Relaxed structures: InP/In0.8125Ga0.1875As0.25P0.75 on InP(001)

Each layer is strained to the substrate's lattice, and an alloy is one quasirandom cell.

A superlattice of the two layers (As6Ga4In44P42), relaxed in r2SCAN:
96
Lattice="8.3226 0 0 0 8.3226 0 0 0 35.1032" pbc="T T T"
In 4.194 0.018 0.716
In 8.291 0.023 0.725
In 4.195 4.145 0.713
In 8.29 4.14 0.722
P 2.083 0.021 2.155
P 6.24 0.003 2.225
P 2.083 4.141 2.153
P 6.24 4.159 2.223
In 2.082 6.242 3.62
In 2.083 2.081 3.656
In 6.24 2.081 3.685
In 6.242 6.242 3.677
P 0.008 2.081 5.136
P 4.154 2.081 5.139
P 0.015 6.242 5.121
P 4.147 6.242 5.123
In 0.005 4.165 6.599
In 4.156 4.165 6.6
In 0.005 8.319 6.598
In 4.156 8.319 6.6
P 2.08 4.162 8.072
P 6.243 4.163 8.067
P 2.08 8.322 8.072
P 6.243 8.321 8.067
In 2.081 2.08 9.537
In 6.242 2.08 9.54
In 2.08 6.242 9.537
In 6.242 6.242 9.539
P 0.004 2.08 11.01
P 4.157 2.08 11.01
P 0.003 6.241 11.006
P 4.158 6.241 11.005
In 0.009 4.163 12.477
In 4.152 4.164 12.476
In 0.009 8.32 12.476
In 4.152 8.319 12.475
P 6.242 4.164 13.926
P 6.242 8.319 13.924
P 2.081 4.172 13.967
P 2.081 8.311 13.965
In 2.084 2.079 15.42
In 6.238 2.079 15.379
In 6.242 6.242 15.391
In 2.08 6.243 15.463
P 4.18 2.078 16.867
P 8.303 2.078 16.864
P 4.199 6.243 16.9
P 8.284 6.243 16.902
In 4.232 0.014 18.357
In 8.251 0.018 18.357
In 4.228 4.145 18.351
In 8.255 4.143 18.35
As 2.081 4.178 19.822
As 2.081 8.303 19.824
P 6.241 0.09 19.929
P 6.241 4.067 19.911
In 2.083 2.079 21.339
Ga 6.241 2.088 21.268
In 6.237 6.23 21.312
In 2.087 6.24 21.403
P 4.283 2.089 22.656
P 8.202 2.089 22.65
P 4.188 6.23 22.836
P 8.296 6.23 22.812
In 4.229 0.061 24.199
In 8.257 0.05 24.178
In 4.189 4.094 24.236
In 8.294 4.105 24.216
As 2.072 0.098 25.69
P 6.253 0.097 25.726
P 2.07 4.061 25.688
P 6.251 4.066 25.722
Ga 6.289 2.086 27.034
Ga 2.027 2.128 27.07
In 2.079 6.199 27.136
In 6.245 6.241 27.08
As 4.177 2.092 28.359
P 8.3 2.093 28.362
P 4.195 6.236 28.567
P 8.29 6.237 28.568
In 8.26 0.065 29.934
In 4.225 0.029 29.974
In 4.236 4.136 29.991
In 8.249 4.102 29.951
As 2.07 0.016 31.429
As 2.07 4.147 31.432
P 6.253 0.119 31.521
P 6.254 4.047 31.543
Ga 6.245 2.078 32.917
In 6.254 6.248 32.886
In 2.081 2.081 32.994
In 2.07 6.244 32.966
P 4.285 2.079 34.31
P 8.202 2.079 34.315
P 4.184 6.245 34.376
P 8.301 6.245 34.399
